Relaxed point defects in Sr3B2O6 (R-3c)

Each is one defect in a periodic cell, named by the atoms that it adds and removes. Nearby atoms may have rearranged, and its site needn't be the most stable one. Unless it was free, the lattice is the bulk crystal's, which may come from another functional.

Sr in place of one O atom (B16O47Sr25, charge +2), loosely relaxed in r2SCAN:
88
Lattice="0 10.4555 4.178 9.0547 -5.2278 4.178 9.0547 5.2278 -4.178" pbc="T T T"
O 8.39 3.948 -2.904
B 9.056 5.132 -2.737
O 8.343 6.342 -2.645
Sr 7.475 2.494 -1.051
O 3.207 2.736 -0.955
Sr 12.491 5.042 -1.016
Sr 10.094 6.841 -1.029
Sr 7.231 8.048 -0.985
O 5.193 1.406 -0.766
B 4.587 2.653 -0.815
O 5.341 3.818 -0.758
O 14.268 1.301 -0.74
O 7.644 10.48 -0.651
B 13.662 2.534 -0.579
O 14.431 3.694 -0.567
O 9.799 11.529 -0.581
O 12.282 2.632 -0.513
B 9.024 10.391 -0.522
O 9.627 9.125 -0.392
Sr 1.333 2.679 0.438
O 10.437 5.131 0.697
O 8.448 6.423 0.715
O 8.285 4.011 0.792
B 9.036 5.153 0.777
Sr 6.177 -0.132 0.947
Sr 15.145 -0.202 1.007
Sr 10.611 13.239 0.981
Sr 10.36 2.53 1.059
Sr 6.124 5.359 1.097
Sr 15.222 5.386 1.066
Sr 5.85 10.518 1.061
O 12.922 6.587 1.293
B 13.564 7.827 1.31
O 14.946 7.913 1.338
O 12.784 8.989 1.292
O 3.933 6.589 1.428
B 4.558 7.83 1.414
O 5.949 7.917 1.35
O 3.803 8.994 1.417
O 8.415 -1.262 1.475
O 8.284 1.14 1.482
B 9.04 -0.023 1.556
O 10.422 0.058 1.643
Sr 10.695 7.711 1.656
O 3.125 2.403 2.346
B 4.514 2.528 2.529
O 14.281 1.49 2.621
O 5.088 3.776 2.634
O 5.287 1.387 2.67
B 13.51 2.641 2.682
O 14.128 3.886 2.707
O 12.132 2.55 2.797
O 7.677 10.432 2.787
O 9.693 11.769 2.824
B 9.057 10.534 2.862
O 9.818 9.382 3.007
Sr 2.997 10.594 3.04
Sr 12.023 10.691 3.021
Sr 7.429 -2.809 3.065
Sr 2.895 4.998 3.122
Sr 11.954 5.011 3.131
Sr 16.8 7.821 3.071
Sr 12.31 0.072 3.199
Sr 7.425 2.757 3.176
Sr 7.667 7.871 3.181
O 7.615 5.33 3.514
O 9.635 4.017 3.607
B 9 5.243 3.586
O 9.766 6.415 3.557
O 12.955 9.073 4.607
O 12.808 6.671 4.701
B 13.573 7.833 4.658
O 14.958 7.756 4.731
O 8.321 -1.187 4.844
O 3.723 6.704 4.843
O 5.866 7.798 4.825
B 4.481 7.867 4.849
O 10.468 -0.108 4.932
B 9.074 -0.014 4.887
O 8.457 1.226 4.904
O 3.856 9.121 4.924
Sr 10.682 2.444 5.213
Sr 5.835 5.238 5.232
Sr 10.697 8.065 5.221
O 9.879 4.039 6.948
O 7.727 5.126 6.854
B 9.106 5.193 6.893
O 9.738 6.444 6.912

Sr in place of one O atom (B16O47Sr25, charge +4), relaxed in r2SCAN:
88
Lattice="0 10.4555 4.178 9.0547 -5.2278 4.178 9.0547 5.2278 -4.178" pbc="T T T"
B 8.395 5.368 -3.4
O 8.208 6.658 -3.011
O 8.842 4.389 -2.583
Sr 9.949 6.393 -1.355
Sr 7.437 2.559 -1.111
Sr 7.151 7.951 -0.992
O 14.292 1.182 -0.857
O 3.211 2.862 -0.902
O 5.336 3.978 -0.813
Sr 12.609 4.942 -0.778
O 9.614 8.916 -0.8
O 7.652 10.347 -0.795
B 4.588 2.803 -0.726
B 9.03 10.203 -0.676
O 5.214 1.589 -0.533
B 13.68 2.394 -0.538
O 12.304 2.496 -0.493
O 9.795 11.33 -0.471
O 14.454 3.53 -0.352
Sr 1.328 2.978 0.511
O 8.423 6.283 0.499
O 10.411 5.002 0.593
B 9.011 5.038 0.729
O 8.263 3.909 0.893
Sr 14.821 -0.229 1.041
Sr 6.229 -0.056 0.995
Sr 5.907 10.399 0.977
Sr 10.63 13.1 0.96
Sr 10.354 2.449 1.059
Sr 15.248 5.407 1.103
Sr 6.146 5.3 1.19
O 12.726 9.021 1.194
O 8.496 -1.342 1.347
O 6.027 7.832 1.345
B 13.525 7.877 1.344
O 3.981 6.551 1.402
O 12.908 6.627 1.363
Sr 10.59 7.719 1.352
O 14.907 8.001 1.447
B 9.118 -0.108 1.538
O 10.513 -0.032 1.528
B 4.635 7.775 1.47
O 3.919 8.946 1.596
O 8.362 1.041 1.658
O 14.162 1.601 2.438
O 3.07 2.114 2.351
O 4.965 3.644 2.54
B 4.454 2.365 2.553
B 13.436 2.756 2.661
O 9.738 9.406 2.739
O 5.307 1.301 2.834
O 12.062 2.669 2.842
O 14.093 3.968 2.796
O 7.604 10.5 2.809
B 8.99 10.57 2.781
O 9.636 11.804 2.829
Sr 7.432 -2.723 3.045
Sr 16.826 7.666 3.031
Sr 11.929 10.596 3.023
Sr 2.903 4.971 3.083
Sr 11.91 5.122 3.122
Sr 3.215 10.685 3.071
Sr 12.291 0.198 3.245
Sr 7.424 2.783 3.194
Sr 7.672 7.952 3.256
O 9.735 6.495 3.438
B 8.974 5.325 3.604
O 7.577 5.404 3.608
O 17.078 10.288 3.587
O 9.609 4.116 3.706
O 12.98 8.903 4.439
O 8.337 -0.922 4.489
B 13.653 7.718 4.683
B 9.067 0.209 4.776
O 3.722 6.766 4.764
O 15.052 7.714 4.825
O 10.461 0.106 4.892
O 12.916 6.557 4.864
O 5.831 7.903 4.909
B 4.447 7.951 4.899
O 8.456 1.425 5.008
O 3.783 9.184 5.076
Sr 10.787 2.563 5.188
Sr 5.7 5.301 5.225
Sr 10.768 7.999 5.19
O 9.869 6.383 6.998
O 10.029 3.963 7.091
B 9.377 5.134 7.176

Sr in place of one O atom (B16O47Sr25, charge -2), loosely relaxed in r2SCAN:
88
Lattice="0 10.4555 4.178 9.0547 -5.2278 4.178 9.0547 5.2278 -4.178" pbc="T T T"
B 8.74 5.203 -3.627
O 8.249 3.928 -2.997
O 8.083 6.387 -3.005
Sr 9.152 5.251 -1.183
Sr 7.544 2.339 -1.068
Sr 7.455 8.101 -1.113
O 7.599 10.641 -0.79
O 9.759 11.711 -0.767
O 14.299 1.346 -0.674
O 5.27 1.371 -0.746
O 5.433 3.783 -0.698
O 14.489 3.759 -0.741
B 4.659 2.621 -0.649
B 13.717 2.6 -0.601
O 3.292 2.724 -0.564
Sr 12.483 5.249 -0.642
B 8.987 10.574 -0.624
O 12.353 2.703 -0.431
O 9.59 9.358 -0.385
Sr 1.365 2.412 0.948
Sr 10.655 13.421 0.894
O 8.327 4.087 0.959
O 8.472 6.497 0.959
Sr 5.849 10.533 0.979
Sr 6.01 -0.223 1.06
Sr 15.055 -0.192 1.119
Sr 10.394 2.57 1.055
O 10.471 5.164 1.059
Sr 6.125 5.43 1.088
Sr 15.334 5.392 1.068
Sr 10.723 7.744 1.07
B 9.073 5.252 1.173
O 8.204 1.189 1.26
O 15.041 7.878 1.322
O 3.796 9.05 1.253
O 8.325 -1.205 1.376
B 8.953 0.028 1.428
B 4.551 7.899 1.39
O 5.939 7.979 1.371
O 13.036 6.57 1.52
O 3.93 6.657 1.487
B 13.664 7.809 1.482
O 12.906 8.964 1.538
O 10.328 0.11 1.595
O 7.769 10.351 2.532
O 14.175 3.848 2.642
B 9.151 10.425 2.642
O 9.777 11.662 2.631
O 5.277 1.487 2.724
B 13.552 2.612 2.732
O 5.122 3.886 2.711
O 14.318 1.456 2.824
O 12.168 2.518 2.783
B 4.502 2.647 2.762
O 9.901 9.271 2.839
O 3.128 2.57 2.919
Sr 2.956 10.677 2.992
Sr 12.048 10.693 3.041
Sr 7.545 -2.898 3.08
Sr 7.454 2.787 3.099
Sr 2.844 5.08 3.095
Sr 7.752 7.853 3.125
Sr 16.819 8.038 3.085
Sr 12.243 -0.026 3.185
Sr 11.913 5.047 3.231
O 7.614 5.306 3.458
O 9.617 3.985 3.667
B 8.988 5.226 3.669
O 9.752 6.383 3.686
O 3.94 8.983 4.495
O 8.535 1.133 4.625
O 14.848 7.81 4.649
B 4.522 7.757 4.688
B 9.15 -0.094 4.818
O 5.906 7.681 4.758
B 13.479 7.889 4.771
O 8.378 -1.241 4.926
O 3.729 6.623 4.875
O 12.733 6.725 4.86
O 12.849 9.134 4.87
O 10.533 -0.171 4.957
Sr 5.88 5.205 5.163
Sr 10.58 8.065 5.223
Sr 10.645 2.454 5.269
O 7.811 5.177 6.479
O 9.988 4.064 6.886
O 9.82 6.586 6.95
B 9.13 5.252 7.239

Sr in place of one O atom (B16O47Sr25, charge -4, atomic moments summing to 0.7 μB), loosely relaxed in r2SCAN:
88
Lattice="0 10.4555 4.178 9.0547 -5.2278 4.178 9.0547 5.2278 -4.178" pbc="T T T"
B 8.798 5.207 -3.673
O 8.286 3.92 -3.074
Sr 9.114 5.246 -1.163
Sr 7.588 2.386 -1.144
Sr 7.474 7.983 -1.135
O 9.751 11.737 -0.888
O 14.366 1.288 -0.762
O 7.585 10.678 -0.808
O 5.242 1.372 -0.696
O 14.52 3.716 -0.709
O 5.353 3.77 -0.664
Sr 12.383 5.164 -0.709
B 8.974 10.614 -0.661
B 4.604 2.61 -0.646
O 3.231 2.709 -0.641
B 13.796 2.53 -0.515
O 9.575 9.425 -0.354
O 12.486 2.598 -0.134
Sr 5.844 10.493 0.945
Sr 10.625 13.417 0.867
Sr 1.351 2.4 0.973
Sr 6.182 5.418 1.017
Sr 10.714 7.734 0.953
Sr 6.045 -0.211 1.073
O 17.183 1.176 1.083
Sr 10.387 2.633 1.097
O 8.344 4.106 1.071
O 10.486 5.183 1.133
Sr 15.29 5.397 1.065
O 8.499 6.51 1.068
Sr 15.121 -0.173 1.224
O 8.233 1.203 1.217
B 9.092 5.267 1.247
O 5.949 7.944 1.326
O 3.816 9.026 1.347
O 8.361 -1.184 1.405
B 8.988 0.049 1.383
O 3.937 6.622 1.446
B 4.564 7.865 1.388
O 15.017 7.894 1.356
O 10.372 0.132 1.493
O 13.007 6.592 1.506
B 13.634 7.826 1.477
O 12.883 8.99 1.513
O 9.74 11.539 2.357
O 7.715 10.289 2.552
B 9.11 10.339 2.551
O 14.195 1.547 2.657
B 13.462 2.703 2.736
O 5.18 3.866 2.716
O 14.111 3.934 2.709
O 5.295 1.456 2.757
B 4.543 2.636 2.759
O 9.861 9.201 2.841
O 3.174 2.595 2.866
O 12.087 2.616 2.919
Sr 2.947 10.67 3.037
Sr 7.578 -2.912 3.067
Sr 7.461 2.797 3.098
Sr 2.858 5.081 3.092
Sr 7.75 7.813 3.123
Sr 16.825 8.069 3.073
Sr 12.006 10.708 3.067
Sr 12.254 0.004 3.157
Sr 11.863 5.107 3.253
O 7.586 5.304 3.516
O 9.583 3.99 3.743
B 8.95 5.223 3.77
O 9.714 6.373 3.807
O 8.518 1.128 4.587
O 3.94 9.02 4.612
O 5.906 7.702 4.748
B 4.522 7.784 4.724
O 14.889 7.796 4.721
B 9.134 -0.094 4.798
B 13.517 7.889 4.795
O 8.363 -1.236 4.929
O 10.52 -0.17 4.914
O 3.729 6.644 4.863
O 12.764 6.725 4.863
O 12.889 9.132 4.855
Sr 5.857 5.225 5.204
Sr 10.617 8.071 5.243
Sr 10.656 2.447 5.253
O 7.849 5.178 6.41
O 10.011 4.067 6.838
O 9.837 6.586 6.91
B 9.153 5.252 7.194

Sr in place of one O atom (B16O47Sr25, charge +3, atomic moments summing to 0.4 μB), loosely relaxed in r2SCAN:
88
Lattice="0 10.4555 4.178 9.0547 -5.2278 4.178 9.0547 5.2278 -4.178" pbc="T T T"
B 8.471 5.341 -3.385
O 8.204 6.641 -2.968
O 8.5 4.267 -2.539
Sr 9.952 6.455 -1.365
Sr 7.448 2.533 -1.072
Sr 7.167 7.97 -0.969
O 3.206 2.818 -0.929
Sr 12.592 4.988 -0.863
O 14.296 1.209 -0.831
O 5.329 3.923 -0.766
O 7.626 10.387 -0.766
B 4.581 2.748 -0.749
O 9.586 8.964 -0.703
O 5.2 1.522 -0.598
B 13.69 2.432 -0.553
B 9.004 10.25 -0.62
O 12.314 2.537 -0.487
O 14.463 3.58 -0.419
O 9.768 11.383 -0.432
Sr 1.308 2.874 0.433
O 10.412 5.011 0.544
O 8.422 6.294 0.517
B 9.016 5.049 0.714
O 8.271 3.919 0.9
Sr 6.21 -0.088 0.991
Sr 10.359 2.466 1.049
Sr 5.885 10.427 1.026
Sr 10.608 13.213 0.982
Sr 14.916 -0.235 1.075
Sr 15.259 5.397 1.097
Sr 6.139 5.312 1.177
O 12.745 9 1.244
O 8.469 -1.326 1.347
Sr 10.613 7.718 1.346
O 3.978 6.557 1.412
O 12.93 6.606 1.358
O 6.018 7.846 1.358
B 13.545 7.857 1.362
B 9.09 -0.095 1.541
B 4.625 7.786 1.468
O 14.928 7.977 1.458
O 10.481 -0.019 1.576
O 8.338 1.063 1.623
O 3.899 8.954 1.573
O 14.187 1.561 2.506
O 3.088 2.287 2.476
B 4.479 2.463 2.625
B 13.451 2.717 2.68
O 5.038 3.728 2.667
O 5.31 1.356 2.792
O 12.075 2.631 2.841
O 14.103 3.937 2.775
O 9.786 9.394 2.78
O 7.642 10.476 2.79
B 9.027 10.556 2.79
O 9.666 11.794 2.836
Sr 7.437 -2.759 3.041
Sr 11.968 10.628 2.997
Sr 2.843 4.966 3.074
Sr 11.925 5.097 3.106
Sr 16.839 7.706 3.061
Sr 3.132 10.668 3.092
Sr 12.287 0.149 3.249
Sr 7.453 2.775 3.202
Sr 7.687 7.941 3.249
O 9.755 6.473 3.389
B 9.001 5.305 3.578
O 7.607 5.388 3.613
O 17.097 10.319 3.562
O 9.636 4.093 3.666
O 8.338 -0.958 4.509
O 12.992 8.957 4.476
B 13.638 7.748 4.67
B 9.084 0.162 4.802
O 12.889 6.587 4.802
O 3.699 6.746 4.796
O 15.031 7.714 4.801
O 10.474 0.047 4.926
O 5.848 7.831 4.873
B 4.463 7.908 4.89
O 8.475 1.389 5.008
O 3.843 9.155 5.044
Sr 10.753 8.018 5.137
Sr 10.781 2.541 5.181
Sr 5.699 5.274 5.173
O 9.806 6.399 6.776
O 10.015 3.973 7.027
B 9.37 5.164 7.141

Sr in place of one O atom (B16O47Sr25, charge +1, atomic moments summing to 0.4 μB), loosely relaxed in r2SCAN:
88
Lattice="0 10.4555 4.178 9.0547 -5.2278 4.178 9.0547 5.2278 -4.178" pbc="T T T"
O 8.269 3.861 -3.059
O 8.283 6.276 -2.694
B 8.905 4.975 -2.532
Sr 12.47 5.035 -1.078
Sr 10.056 6.728 -1.101
Sr 7.539 2.54 -1.024
Sr 7.242 8.028 -1.025
O 3.234 2.764 -0.93
O 14.285 1.303 -0.768
O 5.228 1.434 -0.764
B 4.614 2.675 -0.809
O 5.365 3.845 -0.772
O 7.633 10.469 -0.664
B 13.684 2.54 -0.602
O 14.449 3.701 -0.614
O 9.795 11.512 -0.581
O 12.309 2.635 -0.513
B 9.014 10.373 -0.535
O 9.608 9.105 -0.417
Sr 1.348 2.651 0.452
O 8.432 6.406 0.709
B 9.041 5.143 0.813
O 10.449 5.141 0.809
O 8.296 3.995 0.923
Sr 15.115 -0.225 0.987
Sr 6.181 -0.13 0.964
Sr 10.375 2.539 1.021
Sr 15.219 5.399 1.05
Sr 10.587 13.28 0.968
Sr 6.152 5.354 1.102
Sr 5.848 10.524 1.055
B 13.578 7.84 1.344
O 5.958 7.91 1.328
O 14.96 7.927 1.333
O 12.797 9 1.309
O 3.945 6.579 1.415
O 12.942 6.602 1.364
B 4.567 7.823 1.407
O 3.813 8.983 1.43
O 8.413 -1.253 1.482
O 8.289 1.149 1.472
B 9.041 -0.014 1.556
O 10.422 0.066 1.64
Sr 10.682 7.717 1.569
O 3.138 2.469 2.509
O 14.255 1.5 2.585
B 4.527 2.557 2.606
O 5.29 1.4 2.7
B 13.49 2.651 2.664
O 5.129 3.8 2.67
O 14.119 3.889 2.689
O 12.111 2.561 2.8
O 7.686 10.45 2.779
B 9.067 10.538 2.845
O 9.714 11.768 2.822
O 9.823 9.38 2.976
Sr 12.021 10.697 2.995
Sr 7.453 -2.837 3.09
Sr 2.882 4.984 3.129
Sr 11.929 5.026 3.135
Sr 16.799 7.826 3.081
Sr 7.68 7.887 3.147
Sr 3.018 10.621 3.051
Sr 12.301 0.081 3.214
Sr 7.459 2.779 3.176
O 7.615 5.364 3.506
O 9.759 6.452 3.545
B 8.997 5.279 3.614
O 9.63 4.058 3.706
B 13.525 7.82 4.645
O 12.908 9.062 4.59
O 14.903 7.735 4.668
O 3.727 6.704 4.834
O 12.763 6.661 4.753
O 5.883 7.787 4.788
B 4.497 7.859 4.826
O 8.327 -1.201 4.855
O 10.477 -0.117 4.942
B 9.083 -0.03 4.885
O 8.466 1.21 4.883
O 3.882 9.109 4.909
Sr 10.679 2.446 5.241
Sr 5.841 5.242 5.203
Sr 10.681 8.083 5.205
O 7.757 5.132 6.768
B 9.13 5.197 6.877
O 9.756 6.453 6.901
O 9.908 4.048 6.973

Sr in place of one O atom (B16O47Sr25, charge -1, atomic moments summing to 0.4 μB), relaxed in r2SCAN:
88
Lattice="0 10.4555 4.178 9.0547 -5.2278 4.178 9.0547 5.2278 -4.178" pbc="T T T"
B 8.636 5.19 -3.658
O 8.219 3.951 -3.037
Sr 9.088 5.224 -1.182
Sr 7.449 8.111 -1.088
Sr 7.543 2.322 -1.018
O 7.608 10.629 -0.793
O 9.766 11.701 -0.765
O 14.314 1.339 -0.715
O 5.283 1.383 -0.732
B 4.67 2.633 -0.65
O 5.445 3.795 -0.716
O 14.488 3.755 -0.726
Sr 12.443 5.228 -0.715
B 13.726 2.59 -0.595
O 3.303 2.732 -0.56
B 8.997 10.561 -0.635
O 12.37 2.679 -0.387
O 9.599 9.345 -0.411
Sr 1.372 2.466 0.943
Sr 10.642 13.376 0.854
O 8.323 4.079 0.953
O 8.458 6.472 0.975
Sr 10.714 7.732 1.036
Sr 5.863 10.527 0.964
Sr 6.04 -0.215 1.073
Sr 14.982 -0.2 1.104
O 17.117 1.127 1.134
Sr 10.422 2.572 1.074
O 10.457 5.158 1.066
Sr 6.113 5.425 1.109
Sr 15.307 5.389 1.054
B 9.07 5.238 1.194
O 8.228 1.191 1.273
O 15.03 7.894 1.303
O 5.957 7.968 1.349
O 3.817 9.046 1.29
O 8.35 -1.206 1.373
B 8.978 0.028 1.431
B 13.649 7.818 1.433
B 4.569 7.89 1.394
O 13.024 6.575 1.464
O 3.942 6.65 1.492
O 12.891 8.976 1.478
O 10.352 0.108 1.596
O 7.757 10.359 2.55
B 9.141 10.431 2.638
O 9.764 11.675 2.625
O 5.286 1.467 2.718
B 4.516 2.63 2.733
B 13.558 2.619 2.743
O 5.135 3.87 2.705
O 14.182 3.855 2.66
O 14.323 1.459 2.807
O 12.174 2.524 2.815
O 3.14 2.551 2.841
O 9.896 9.28 2.814
Sr 16.811 7.996 3.033
Sr 2.996 10.689 2.97
Sr 12.039 10.691 3.022
Sr 7.548 -2.87 3.067
Sr 7.455 2.787 3.122
Sr 2.867 5.064 3.105
Sr 7.748 7.857 3.122
Sr 12.241 -0.014 3.205
Sr 11.921 5.054 3.216
O 7.617 5.308 3.505
O 9.621 3.99 3.686
B 8.994 5.229 3.697
O 9.754 6.386 3.694
O 14.852 7.802 4.623
O 8.527 1.147 4.669
O 5.878 7.724 4.738
B 4.495 7.809 4.737
B 13.482 7.87 4.748
O 3.895 9.052 4.654
B 9.142 -0.083 4.83
O 12.841 9.11 4.825
O 8.373 -1.238 4.911
O 3.711 6.662 4.873
O 12.744 6.704 4.868
O 10.527 -0.17 4.957
Sr 5.883 5.237 5.21
Sr 10.592 8.057 5.224
Sr 10.664 2.458 5.271
O 7.818 5.176 6.577
O 10.019 4.069 6.913
O 9.846 6.58 6.977
B 9.182 5.254 7.253

B in place of one O atom (B17O47Sr24, charge +1), loosely relaxed in r2SCAN:
88
Lattice="0 10.4555 4.178 9.0547 -5.2278 4.178 9.0547 5.2278 -4.178" pbc="T T T"
B 8.744 5.238 -3.173
O 8.308 3.986 -2.792
O 8.112 6.421 -2.838
Sr 7.416 2.474 -1.064
Sr 12.312 5.177 -1.147
Sr 7.451 7.999 -1.082
O 12.145 2.645 -0.771
O 14.151 1.317 -0.655
O 3.149 2.798 -0.674
O 5.279 3.918 -0.725
O 9.742 9.204 -0.742
B 9.119 10.444 -0.663
O 9.873 11.619 -0.665
B 13.529 2.559 -0.642
B 4.534 2.757 -0.571
O 14.285 3.722 -0.563
O 7.736 10.52 -0.633
O 5.195 1.551 -0.392
B 1.039 0.11 0.056
O 10.453 5.123 0.524
B 9.064 5.197 0.577
O 8.442 6.438 0.59
O 8.312 4.03 0.679
Sr 5.91 10.341 0.945
Sr 10.379 2.589 0.992
Sr 15.123 5.436 1.043
Sr 10.641 7.653 1.017
Sr 15.001 -0.202 1.145
Sr 6.241 -0.128 1.096
Sr 1.326 2.74 1.073
Sr 6.182 5.374 1.084
Sr 10.712 13.175 1.088
O 12.771 9.045 1.341
O 10.533 0.038 1.383
O 3.898 6.533 1.386
B 4.538 7.768 1.442
O 3.785 8.93 1.401
O 8.52 -1.289 1.502
B 9.147 -0.045 1.498
O 8.388 1.114 1.55
O 12.905 6.646 1.51
O 5.922 7.851 1.492
B 13.53 7.884 1.486
O 14.914 7.961 1.543
O 14.33 1.524 2.748
O 3.173 2.467 2.703
O 12.198 2.616 2.671
B 13.584 2.687 2.726
O 5.184 3.794 2.739
O 9.746 9.303 2.657
B 8.987 10.46 2.721
O 9.62 11.699 2.741
B 4.563 2.554 2.753
O 14.225 3.921 2.822
O 7.596 10.385 2.817
O 5.327 1.394 2.875
Sr 3.295 10.666 3.037
Sr 7.495 2.78 3.15
Sr 11.914 10.556 3.133
Sr 7.375 -2.759 3.189
Sr 12.245 0.126 3.224
Sr 2.989 5.023 3.167
Sr 11.951 5.062 3.153
Sr 7.75 7.844 3.193
Sr 16.756 7.8 3.185
O 7.658 5.317 3.503
B 9.041 5.245 3.615
O 9.808 6.408 3.608
O 9.673 4.01 3.682
O 12.957 8.942 4.681
O 8.244 -1.106 4.834
O 10.382 -0.013 4.814
B 8.993 0.062 4.843
O 3.816 6.734 4.76
B 13.606 7.729 4.814
B 4.59 7.882 4.848
O 8.378 1.303 4.949
O 12.859 6.562 4.936
O 14.988 7.669 4.896
O 5.974 7.789 4.943
O 3.978 9.131 4.894
Sr 5.825 5.228 5.208
Sr 10.733 7.981 5.33
Sr 10.651 2.446 5.362
O 7.712 5.126 6.792
B 9.007 5.226 7.129
O 9.839 6.427 7.21
O 10.014 4.158 7.256

B in place of one O atom (B17O47Sr24, charge +3), loosely relaxed in r2SCAN:
88
Lattice="0 10.4555 4.178 9.0547 -5.2278 4.178 9.0547 5.2278 -4.178" pbc="T T T"
O 8.243 6.566 -3.026
O 8.551 4.224 -2.465
B 8.816 5.542 -2.399
Sr 7.289 8.099 -1.178
Sr 7.387 2.416 -1.034
Sr 12.509 5.145 -1.037
O 14.299 1.348 -0.8
B 9.482 5.762 -0.817
O 14.469 3.745 -0.705
O 9.591 9.116 -0.674
O 7.608 10.489 -0.735
O 5.185 1.38 -0.614
B 4.552 2.619 -0.584
B 13.694 2.587 -0.629
O 3.168 2.691 -0.623
O 5.315 3.783 -0.588
B 8.992 10.377 -0.63
O 12.325 2.687 -0.454
O 9.76 11.52 -0.54
O 10.222 4.94 0.079
O 8.45 6.143 0.116
B 8.89 4.884 0.67
Sr 15.159 -0.159 0.924
Sr 1.346 2.774 1.004
O 8.203 3.853 1.007
Sr 15.215 5.412 1.003
Sr 10.553 13.187 0.995
Sr 6.152 -0.153 1.079
Sr 10.415 2.388 1.094
Sr 10.693 7.816 1.112
Sr 5.924 10.482 1.053
Sr 6.02 5.356 1.16
O 8.431 -1.334 1.315
O 6.032 7.898 1.291
O 12.899 6.593 1.379
B 13.551 7.838 1.41
B 4.634 7.853 1.406
O 14.931 7.916 1.404
O 3.894 9.029 1.377
O 12.799 9.013 1.395
B 9.055 -0.101 1.49
O 10.447 -0.035 1.492
O 3.973 6.636 1.496
O 8.31 1.06 1.584
O 14.29 1.445 2.597
B 13.513 2.594 2.646
O 14.133 3.839 2.593
O 3.111 2.45 2.718
B 4.501 2.586 2.748
O 9.847 9.384 2.741
O 5.312 1.453 2.788
O 12.136 2.517 2.828
O 5.086 3.841 2.794
O 7.699 10.453 2.752
B 9.086 10.54 2.77
O 9.698 11.79 2.868
Sr 16.791 7.782 3.01
Sr 3.042 10.649 3.002
Sr 7.538 -2.793 3.086
Sr 12.295 -0.028 3.134
O 9.823 6.448 3.128
Sr 12.026 10.664 3.094
Sr 7.441 2.776 3.242
Sr 2.887 5.08 3.16
Sr 12.073 5.064 3.216
Sr 7.699 7.973 3.224
B 9.057 5.304 3.41
O 7.67 5.411 3.426
O 9.702 4.091 3.555
O 5.754 7.867 4.701
O 8.339 -1.066 4.756
B 9.099 0.087 4.847
B 4.383 7.924 4.844
B 13.649 7.851 4.828
O 13.003 9.077 4.79
O 10.493 -0.004 4.906
O 8.485 1.329 4.946
O 3.641 6.749 4.891
O 12.896 6.679 4.869
O 15.047 7.783 4.876
O 3.727 9.174 4.987
Sr 10.706 7.996 5.128
Sr 10.744 2.499 5.22
Sr 5.82 5.293 5.208
O 7.751 5.09 6.868
B 9.133 5.173 6.946
O 9.778 6.405 6.875
O 9.899 4.015 7.143

B in place of one O atom (B17O47Sr24, charge -1), loosely relaxed in r2SCAN:
88
Lattice="0 10.4555 4.178 9.0547 -5.2278 4.178 9.0547 5.2278 -4.178" pbc="T T T"
O 8.21 3.821 -2.966
O 8.136 6.28 -2.875
B 8.698 5.017 -2.484
B 9.682 5.647 -1.375
Sr 7.459 2.428 -1.004
Sr 7.554 7.922 -1.017
O 5.289 3.823 -0.753
Sr 12.374 5.351 -0.833
O 14.177 1.364 -0.697
B 13.576 2.623 -0.67
O 3.148 2.734 -0.721
B 4.532 2.659 -0.685
O 12.194 2.731 -0.719
O 7.683 10.566 -0.714
O 9.819 11.684 -0.698
O 5.164 1.422 -0.632
O 14.375 3.763 -0.629
O 9.704 9.285 -0.593
B 9.071 10.509 -0.65
B 9.107 5.34 0.388
O 8.306 4.096 0.607
O 10.521 5.112 0.913
O 8.418 6.546 0.922
Sr 6.131 -0.171 1.04
Sr 15.01 -0.217 1.034
Sr 1.344 2.51 1.029
Sr 10.364 2.653 1.011
Sr 6.213 5.395 1.026
Sr 10.645 7.636 0.974
Sr 5.867 10.412 0.956
Sr 15.266 5.397 1.098
Sr 10.618 13.325 1.051
O 12.836 9.016 1.349
O 8.283 1.182 1.36
O 3.888 6.571 1.374
O 13.004 6.613 1.403
B 4.52 7.81 1.41
O 5.898 7.9 1.43
B 13.612 7.865 1.409
O 14.996 7.954 1.429
O 3.753 8.968 1.386
O 8.416 -1.216 1.515
B 9.045 0.025 1.472
O 10.431 0.107 1.497
O 3.258 2.589 2.61
O 5.383 1.492 2.746
O 14.372 1.466 2.744
O 12.238 2.562 2.665
B 13.624 2.637 2.715
B 4.629 2.663 2.678
O 5.254 3.901 2.741
O 7.655 10.357 2.706
B 9.042 10.44 2.704
O 9.668 11.688 2.691
O 14.26 3.871 2.783
O 9.813 9.286 2.758
Sr 11.949 10.624 3.038
Sr 3.016 10.663 2.981
Sr 7.519 2.804 3.108
Sr 2.945 5.045 3.12
Sr 11.917 5.05 3.1
Sr 7.768 7.791 3.086
Sr 7.457 -2.814 3.194
Sr 12.246 0.075 3.21
Sr 16.772 7.906 3.162
O 7.677 5.286 3.597
O 9.685 3.97 3.675
B 9.058 5.216 3.664
O 9.814 6.373 3.718
O 14.883 7.707 4.733
B 13.507 7.779 4.746
O 12.877 9.018 4.691
B 9.092 -0.057 4.843
O 8.468 1.181 4.768
O 3.704 6.725 4.812
O 5.858 7.798 4.783
B 4.472 7.883 4.78
O 3.849 9.136 4.788
O 8.335 -1.222 4.898
O 10.476 -0.126 4.918
O 12.76 6.616 4.876
Sr 5.847 5.263 5.203
Sr 10.623 2.44 5.332
Sr 10.634 8.046 5.276
O 7.745 5.178 6.815
B 9.116 5.258 6.985
O 9.889 4.101 7.072
O 9.749 6.495 7.085
